Relaxed structures from a DFT study of one impact of a neutral 25 eV Ar atom on fluorinated monoclinic HfO2(-111), with 18.3 F per nm²; incident along the normal, aimed at a point 0.1 Å from the middle of the widest gap between the top atoms, on a line that passes 1.73 Å from F 1.0 Å above the top and 1.85 Å from F 0.3 Å above the top

They can include metastable forms, forms that only their symmetry keeps from distorting, and reference structures, such as a clean host or a free molecule. Many lattices were held, and may come from another functional. Learned potentials proposed many of the starting structures, and made any amorphous part.

A slab (48 F, 36 Hf and 48 O atoms), relaxed in PBEsol with the first 45 atoms held:
132
Lattice="11.8704 0 0 -4.9449 11.0328 0 0 0 24.8" pbc="T T F"
F 9.338 1.95 2.002
F 3.736 5.632 2
F -1.868 9.308 2
F 6.496 1.331 2.55
F 0.893 5.012 2.549
F 7.156 8.689 2.55
F 2.478 2.905 2.79
F 8.741 6.584 2.793
F 3.136 10.257 2.793
F -0.059 2.375 2.91
F 6.208 6.051 2.912
F 0.603 9.726 2.913
F 7.902 3.656 3.112
F 2.297 7.333 3.113
F -3.308 11.009 3.113
F 10.588 0.273 3.436
F 4.982 3.952 3.436
F -0.624 7.63 3.437
O 4.238 0.622 3.831
Hf 9.644 2.478 3.787
O -1.368 4.301 3.831
Hf 4.039 6.155 3.787
O 4.898 7.978 3.832
Hf -1.566 9.832 3.787
Hf 6.326 0.195 4.047
Hf 0.721 3.875 4.045
Hf 6.986 7.552 4.046
Hf 3.796 2.488 4.232
Hf -1.809 6.166 4.234
Hf 4.457 9.844 4.234
F 8.348 0.873 4.5
F 2.743 4.551 4.499
F -2.862 8.229 4.502
Hf 0.484 0.349 4.714
Hf 6.749 4.027 4.713
Hf 1.144 7.705 4.713
F 1.806 2.053 4.871
O 5.873 2.157 4.941
F 8.072 5.729 4.874
O 0.267 5.835 4.941
F 2.467 9.407 4.875
O 6.533 9.512 4.942
O -0.677 2.062 5.205
O 5.588 5.74 5.205
O -0.017 9.419 5.206
O 8.498 3.226 5.457
O 2.893 6.904 5.457
O -2.711 10.582 5.457
O 3.812 2.912 6.173
O -1.793 6.59 6.174
O 4.473 10.268 6.174
O 6.599 0.203 6.473
O 0.994 3.88 6.473
O 7.259 7.557 6.474
O 0.21 0.252 6.822
O 6.476 3.93 6.821
O 0.87 7.608 6.821
Hf 5.504 1.971 7.086
Hf -0.101 5.649 7.086
Hf 6.164 9.326 7.087
O 4.209 0.423 7.286
Hf -0.288 2.316 7.296
O -1.397 4.101 7.286
Hf 5.978 5.993 7.296
O 4.868 7.778 7.286
Hf 0.373 9.671 7.296
O 9.634 1.681 7.516
Hf 8.527 3.464 7.513
O 4.029 5.358 7.516
Hf 2.922 7.142 7.513
O -1.576 9.036 7.517
Hf -2.683 10.82 7.513
Hf 8.345 0.135 7.719
Hf 2.739 3.812 7.718
Hf -2.866 7.49 7.719
O 1.768 1.852 7.986
O 8.034 5.529 7.986
O 2.429 9.207 7.986
O 7.245 1.904 8.331
O 1.64 5.582 8.331
O -3.965 9.26 8.331
O 4.43 2.865 8.637
O -1.175 6.542 8.637
O 5.091 10.22 8.637
O -0.269 2.548 9.347
O 5.996 6.226 9.347
O 0.392 9.904 9.347
O 2.632 0.03 9.621
O 8.897 3.707 9.621
O 3.292 7.385 9.621
O 2.367 3.629 9.857
O -3.239 7.306 9.858
O 3.027 10.984 9.858
F 0.166 0.051 9.974
F 6.431 3.729 9.974
F 0.826 7.407 9.973
Hf 1.488 1.765 10.078
Hf 7.753 5.442 10.078
Hf 2.148 9.12 10.078
F 5.499 1.211 10.312
F -0.106 4.889 10.311
F 6.159 8.566 10.311
Hf 4.437 3.275 10.58
Hf -1.168 6.953 10.58
Hf 5.098 10.63 10.581
Hf 7.531 1.915 10.764
Hf 1.926 5.592 10.763
Hf -3.679 9.27 10.764
O 9.622 1.473 10.977
Hf -1.411 3.301 11.049
O 4.017 5.151 10.977
Hf 4.854 6.979 11.048
O -1.589 8.829 10.977
Hf -0.752 10.657 11.049
F 3.234 1.831 11.399
F -2.371 5.509 11.399
F 3.895 9.186 11.399
F 0.347 2.138 11.688
F 6.612 5.816 11.687
F 1.007 9.494 11.688
F 8.329 3.373 11.94
F 2.723 7.052 11.939
F -2.882 10.729 11.939
F 5.75 2.854 12.024
F 0.145 6.531 12.024
F 6.41 10.208 12.025
F 7.364 0.779 12.265
F 1.759 4.457 12.264
F 8.024 8.133 12.265
F 4.514 0.124 12.839
F -1.09 3.803 12.839
F 5.174 7.478 12.839

A slab after an impact (48 F, 36 Hf and 48 O atoms), relaxed in PBEsol with the first 45 atoms held:
132
Lattice="11.8704 0 0 -4.9449 11.0328 0 0 0 24.8" pbc="T T F"
F 9.338 1.95 2.002
F 3.736 5.632 2
F -1.868 9.308 2
F 6.496 1.331 2.55
F 0.893 5.012 2.549
F 7.156 8.689 2.55
F 2.478 2.905 2.79
F 8.741 6.584 2.793
F 3.136 10.257 2.793
F -0.059 2.375 2.91
F 6.208 6.051 2.912
F 0.603 9.726 2.913
F 7.902 3.656 3.112
F 2.297 7.333 3.113
F -3.308 11.009 3.113
F 10.588 0.273 3.436
F 4.982 3.952 3.436
F -0.624 7.63 3.437
O 4.238 0.622 3.831
Hf 9.644 2.478 3.787
O -1.368 4.301 3.831
Hf 4.039 6.155 3.787
O 4.898 7.978 3.832
Hf -1.566 9.832 3.787
Hf 6.326 0.195 4.047
Hf 0.721 3.875 4.045
Hf 6.986 7.552 4.046
Hf 3.796 2.488 4.232
Hf -1.809 6.166 4.234
Hf 4.457 9.844 4.234
F 8.348 0.873 4.5
F 2.743 4.551 4.499
F -2.862 8.229 4.502
Hf 0.484 0.349 4.714
Hf 6.749 4.027 4.713
Hf 1.144 7.705 4.713
F 1.806 2.053 4.871
O 5.873 2.157 4.941
F 8.072 5.729 4.874
O 0.267 5.835 4.941
F 2.467 9.407 4.875
O 6.533 9.512 4.942
O -0.677 2.062 5.205
O 5.588 5.74 5.205
O -0.017 9.419 5.206
O 8.5 3.224 5.454
O 2.894 6.909 5.455
O -2.713 10.577 5.46
O 3.807 2.907 6.183
O -1.792 6.589 6.173
O 4.469 10.261 6.174
O 6.598 0.211 6.489
O 0.997 3.882 6.493
O 7.262 7.547 6.471
O 0.207 0.252 6.822
O 6.48 3.924 6.822
O 0.867 7.605 6.822
Hf 5.481 1.984 7.115
Hf -0.099 5.647 7.088
Hf 6.17 9.318 7.078
O 4.2 0.423 7.29
Hf -0.288 2.317 7.3
O -1.406 4.1 7.282
Hf 5.97 5.988 7.292
O 4.871 7.774 7.283
Hf 0.374 9.678 7.315
O 9.624 1.674 7.522
Hf 8.53 3.459 7.505
O 4.02 5.363 7.503
Hf 2.917 7.148 7.515
O -1.567 9.031 7.54
Hf -2.686 10.815 7.519
Hf 8.342 0.112 7.716
Hf 2.76 3.808 7.749
Hf -2.864 7.484 7.718
O 1.769 1.846 7.988
O 8.031 5.521 7.994
O 2.413 9.207 8.001
O -3.966 9.251 8.324
O 7.236 1.9 8.374
O 1.639 5.585 8.358
O -1.194 6.522 8.634
O 5.103 10.206 8.625
O 4.454 2.886 8.674
O -0.281 2.563 9.343
O 5.966 6.161 9.347
O 0.424 9.989 9.373
O 2.611 0.011 9.63
O 8.858 3.672 9.633
O 3.308 7.415 9.594
O 2.342 3.625 9.878
O -3.254 7.295 9.858
F 0.78 7.442 9.916
O 3.057 10.952 9.866
F 0.17 0.044 9.971
Hf 1.469 1.761 10.067
Hf 7.724 5.435 10.074
Hf 2.136 9.101 10.122
F 6.42 3.681 10.237
F -0.133 4.893 10.32
F 6.178 8.541 10.31
F 5.502 1.323 10.481
Hf 7.641 1.89 10.644
Hf -1.199 6.952 10.574
Hf 5.125 10.599 10.567
Hf 4.365 3.308 10.698
Hf 1.889 5.624 10.739
Hf -3.654 9.27 10.763
O 9.683 1.448 10.939
O -1.565 8.84 10.935
O 3.948 5.221 10.96
Hf -1.407 3.31 11.087
Hf 4.835 7.002 11.057
Hf -0.749 10.687 11.078
F 3.167 1.78 11.395
F -2.389 5.483 11.391
F 3.927 9.174 11.414
F 0.343 2.148 11.691
F 6.629 5.929 11.687
F 1.005 9.511 11.724
F 2.596 7.193 11.843
F 8.398 3.292 11.964
F 0.12 6.558 12.01
F 6.438 10.178 12.016
F -2.869 10.693 11.969
F 7.325 0.897 12.23
F 1.744 4.502 12.255
F 8.085 8.129 12.268
F 5.226 3.148 12.397
F 4.485 0.102 12.885
F -1.046 3.847 12.856
F 5.018 7.38 12.897

A slab after an impact (48 F, 36 Hf and 48 O atoms), relaxed in RPBE with the first 45 atoms held:
132
Lattice="11.8704 0 0 -4.9449 11.0328 0 0 0 24.8" pbc="T T F"
F 9.338 1.95 2.002
F 3.736 5.632 2
F -1.868 9.308 2
F 6.496 1.331 2.55
F 0.893 5.012 2.549
F 7.156 8.689 2.55
F 2.478 2.905 2.79
F 8.741 6.584 2.793
F 3.136 10.257 2.793
F -0.059 2.375 2.91
F 6.208 6.051 2.912
F 0.603 9.726 2.913
F 7.902 3.656 3.112
F 2.297 7.333 3.113
F -3.308 11.009 3.113
F 10.588 0.273 3.436
F 4.982 3.952 3.436
F -0.624 7.63 3.437
O 4.238 0.622 3.831
Hf 9.644 2.478 3.787
O -1.368 4.301 3.831
Hf 4.039 6.155 3.787
O 4.898 7.978 3.832
Hf -1.566 9.832 3.787
Hf 6.326 0.195 4.047
Hf 0.721 3.875 4.045
Hf 6.986 7.552 4.046
Hf 3.796 2.488 4.232
Hf -1.809 6.166 4.234
Hf 4.457 9.844 4.234
F 8.348 0.873 4.5
F 2.743 4.551 4.499
F -2.862 8.229 4.502
Hf 0.484 0.349 4.714
Hf 6.749 4.027 4.713
Hf 1.144 7.705 4.713
F 1.806 2.053 4.871
O 5.873 2.157 4.941
F 8.072 5.729 4.874
O 0.267 5.835 4.941
F 2.467 9.407 4.875
O 6.533 9.512 4.942
O -0.677 2.062 5.205
O 5.588 5.74 5.205
O -0.017 9.419 5.206
O 8.512 3.245 5.511
O 2.906 6.922 5.51
O -2.697 10.601 5.511
O 3.78 2.888 6.236
O -1.825 6.566 6.238
O 4.441 10.244 6.238
O 6.583 0.153 6.525
O 0.977 3.831 6.527
O 7.243 7.509 6.529
O 0.199 0.258 6.86
O 6.464 3.936 6.861
O 0.859 7.614 6.86
Hf 5.494 1.956 7.146
Hf -0.112 5.634 7.147
Hf 6.154 9.312 7.147
O 4.218 0.398 7.448
Hf -0.299 2.281 7.388
O -1.386 4.076 7.45
Hf 5.967 5.961 7.389
O 4.877 7.756 7.445
Hf 0.363 9.637 7.388
O 9.63 1.645 7.564
Hf 8.513 3.427 7.604
O 4.024 5.322 7.565
Hf 2.908 7.106 7.603
O -1.58 8.999 7.567
Hf -2.697 10.783 7.603
Hf 8.329 0.118 7.846
Hf 2.722 3.795 7.846
Hf -2.882 7.473 7.849
O 1.744 1.845 8.148
O 8.012 5.522 8.148
O 2.406 9.203 8.149
O 7.235 1.88 8.291
O 1.629 5.559 8.29
O -3.975 9.237 8.292
O 4.435 2.853 8.818
O -1.168 6.53 8.82
O 5.099 10.212 8.82
O -0.379 2.287 9.546
O 5.895 5.986 9.541
O 0.29 9.654 9.545
O 2.729 0.043 9.796
O 8.993 3.721 9.795
O 3.387 7.399 9.791
Hf 1.472 1.652 10.246
O 2.32 3.596 10.185
Hf 7.736 5.329 10.246
O 8.589 7.275 10.186
Hf 2.134 9.006 10.247
O 2.987 10.95 10.195
F 6.507 3.502 10.377
F 0.909 7.164 10.386
F -4.691 10.84 10.39
F 5.563 1.044 10.626
F -0.053 4.716 10.626
F 6.218 8.4 10.627
Hf 4.47 3.138 10.795
Hf -1.138 6.812 10.798
Hf 5.131 10.491 10.8
Hf 10.383 3.108 11.246
Hf 4.782 6.795 11.247
Hf -0.82 10.469 11.244
O 9.588 1.26 11.509
O 3.983 4.946 11.481
O -1.618 8.621 11.486
Hf 7.424 1.507 11.695
F 3.219 1.754 11.66
Hf 1.82 5.198 11.671
F -2.393 5.432 11.662
Hf -3.781 8.878 11.676
F 3.883 9.103 11.663
F 0.433 2.09 11.941
F 6.693 5.765 11.937
F 1.092 9.435 11.941
F 8.289 3.205 12.331
F 2.691 6.886 12.328
F -2.904 10.56 12.341
F 5.7 2.594 12.469
F 0.092 6.271 12.468
F 6.362 9.948 12.474
F 4.539 0.041 13.027
F -1.086 3.711 13.032
F 5.18 7.394 13.036
F 7.481 0.444 13.234
F 1.88 4.135 13.212
F 8.147 7.812 13.213
